Relaxed surfaces of YAgBi2 (P4/nmm)

Miller indices refer to the conventional cell with roughly a = 4.6 Å, c = 10.3 Å. A slab's termination, or an adsorbate's site, needn't be the most stable one. Unless it was free, the lattice is the bulk crystal's, which may come from another functional.

A (112) slab (8 Ag, 16 Bi and 8 Y atoms), relaxed in r2SCAN:
32
Lattice="6.3299 0 0 0 12.3126 0 0 0 24.1416" pbc="T T F"
Bi 0 11.324 7.47
Bi 1.627 2.807 7.797
Bi 4.703 2.807 7.797
Bi 0 6.418 7.944
Y 3.165 5.728 8.309
Ag 1.465 8.922 8.3
Ag 4.865 8.922 8.3
Y 3.165 12.034 8.283
Y 0 4.216 10.507
Bi 3.165 9.768 10.484
Bi 1.582 1.303 10.648
Bi 4.748 1.303 10.648
Ag 1.459 7.224 10.648
Ag 4.871 7.224 10.648
Y 0 10.666 10.717
Bi 3.165 4.856 11.193
Bi 0 8.38 12.949
Y 3.165 2.57 13.424
Ag 1.706 6.011 13.494
Ag 4.624 6.011 13.494
Bi 1.583 11.932 13.493
Bi 4.747 11.932 13.493
Y 3.165 9.019 13.634
Bi 0 3.468 13.658
Ag 1.7 4.313 15.842
Ag 4.63 4.313 15.842
Y 0 7.508 15.833
Y 0 1.201 15.859
Bi 3.165 6.818 16.198
Bi 1.538 10.428 16.344
Bi 4.792 10.428 16.344
Bi 3.165 1.912 16.672

A (112) slab with O added as an adsorbate (8 Ag, 16 Bi, 1 O and 8 Y atoms), relaxed in r2SCAN with the first 16 atoms held:
33
Lattice="6.3299 0 0 0 12.3126 0 0 0 24.1416" pbc="T T F"
Bi 0 11.324 6.22
Bi 1.627 2.807 6.547
Bi 4.703 2.807 6.547
Bi 0 6.418 6.694
Y 3.165 12.034 7.033
Y 3.165 5.728 7.059
Ag 1.465 8.922 7.05
Ag 4.865 8.922 7.05
Bi 3.165 9.768 9.234
Y 0 4.216 9.257
Bi 1.582 1.303 9.398
Bi 4.748 1.303 9.398
Ag 1.459 7.224 9.398
Ag 4.871 7.224 9.398
Y 0 10.666 9.467
Bi 3.165 4.856 9.943
Bi 6.257 8.344 11.668
Y 3.203 2.619 12.184
Bi 4.861 11.988 12.224
Bi 0.049 3.488 12.329
Ag 1.677 6.057 12.259
Ag 4.523 6.087 12.314
Bi 1.654 12.05 12.285
Y 2.956 9.114 12.91
O 1.567 9.14 14.489
Y 0.094 1.324 14.55
Ag 1.63 4.348 14.599
Ag 4.903 4.295 14.612
Y 0.198 7.623 14.629
Bi 3.355 6.557 15.119
Bi 4.993 10.62 15.102
Bi 3.18 2.088 15.545
Bi 2.168 11.341 15.662

A (112) slab (8 Ag, 16 Bi and 8 Y atoms), relaxed in r2SCAN with the first 16 atoms held:
32
Lattice="6.3299 0 0 0 12.3126 0 0 0 24.1416" pbc="T T F"
Bi 0 11.324 6.22
Bi 1.627 2.807 6.547
Bi 4.703 2.807 6.547
Bi 0 6.418 6.694
Y 3.165 12.034 7.033
Y 3.165 5.728 7.059
Ag 1.465 8.922 7.05
Ag 4.865 8.922 7.05
Bi 3.165 9.768 9.234
Y 0 4.216 9.257
Bi 1.582 1.303 9.398
Bi 4.748 1.303 9.398
Ag 1.459 7.224 9.398
Ag 4.871 7.224 9.398
Y 0 10.666 9.467
Bi 3.165 4.856 9.943
Bi 0.003 8.382 11.696
Y 3.161 2.578 12.171
Ag 1.702 6.016 12.24
Ag 4.617 6.025 12.249
Bi 4.753 11.948 12.219
Bi 1.585 11.946 12.257
Bi 6.327 3.488 12.403
Y 3.167 9.036 12.374
Y 6.318 1.222 14.601
Ag 1.697 4.318 14.594
Ag 4.629 4.314 14.593
Y 0.001 7.51 14.577
Bi 3.164 6.828 14.938
Bi 4.768 10.428 15.006
Bi 1.518 10.48 15.111
Bi 3.163 1.919 15.425
